Relaxed structures: P63/mmc Co(10-10) on P63/mmc NiSb(10-10)

2 cells of Co(10-10) on 1 of NiSb(10-10), with [0001] along [1-210]; the film is strained by +3.4% and −2.2% in the plane and −0.7% along its normal. The learned potential PET-MAD placed the film on the substrate, for up to three pairs of terminations. DFT then relaxed up to 6 Å on each side of the interface, with the rest of the substrate held and the rest of the film rigid, and the same atoms of each slab alone.

The interface (Co24Ni8Sb8), relaxed in r2SCAN+rVV10:
40
Lattice="3.9148 0 0 0 5.1015 0 0 0 38.4" pbc="T T F"
Sb 0.001 1.274 6.777
Ni 1.956 0.03 7.937
Ni 1.958 2.518 7.936
Sb 3.914 3.825 8.861
Sb 1.957 1.275 10.136
Ni 0.001 2.559 11.211
Ni 3.914 5.094 11.21
Sb 1.957 3.826 12.331
Sb 0 1.275 13.461
Ni 1.957 2.554 14.577
Ni 1.957 5.098 14.577
Sb 0 3.826 15.688
Sb 1.956 1.276 16.824
Ni 3.913 0.024 17.933
Ni 3.913 2.526 17.935
Sb 1.956 3.827 18.853
Co 3.913 1.27 20.267
Co 3.913 3.82 20.442
Co 1.955 0.056 21.113
Co 1.955 2.486 21.111
Co 3.913 0.013 22.497
Co 3.913 2.526 22.496
Co 1.955 1.27 23.203
Co 1.955 3.82 23.168
Co 3.913 1.269 24.632
Co 3.913 3.82 24.617
Co 1.955 2.547 25.293
Co 1.955 5.093 25.293
Co 3.913 2.545 26.721
Co 3.913 5.095 26.721
Co 1.955 1.269 27.429
Co 1.955 3.82 27.429
Co 3.913 1.269 28.843
Co 3.913 3.82 28.843
Co 1.955 2.545 29.55
Co 1.955 5.095 29.55
Co 3.913 2.545 30.964
Co 3.913 5.095 30.964
Co 1.955 1.269 31.671
Co 1.955 3.82 31.671

The strained slab of P63/mmc Co(10-10) alone (Co24), relaxed in r2SCAN+rVV10:
24
Lattice="3.9148 0 0 0 5.1015 0 0 0 25.6" pbc="T T F"
Co 0.002 1.267 7.272
Co 0.002 3.817 7.272
Co 1.96 2.542 7.824
Co 1.96 5.093 7.824
Co 0.002 2.542 9.298
Co 0.002 5.093 9.298
Co 1.96 1.267 9.935
Co 1.96 3.817 9.935
Co 0.002 1.267 11.417
Co 0.002 3.817 11.417
Co 1.96 2.542 12.066
Co 1.96 5.093 12.066
Co 0.002 2.542 13.507
Co 0.002 5.093 13.507
Co 1.96 1.267 14.214
Co 1.96 3.817 14.214
Co 0.002 1.267 15.629
Co 0.002 3.817 15.629
Co 1.96 2.542 16.336
Co 1.96 5.093 16.336
Co 0.002 2.542 17.75
Co 0.002 5.093 17.75
Co 1.96 1.267 18.457
Co 1.96 3.817 18.457
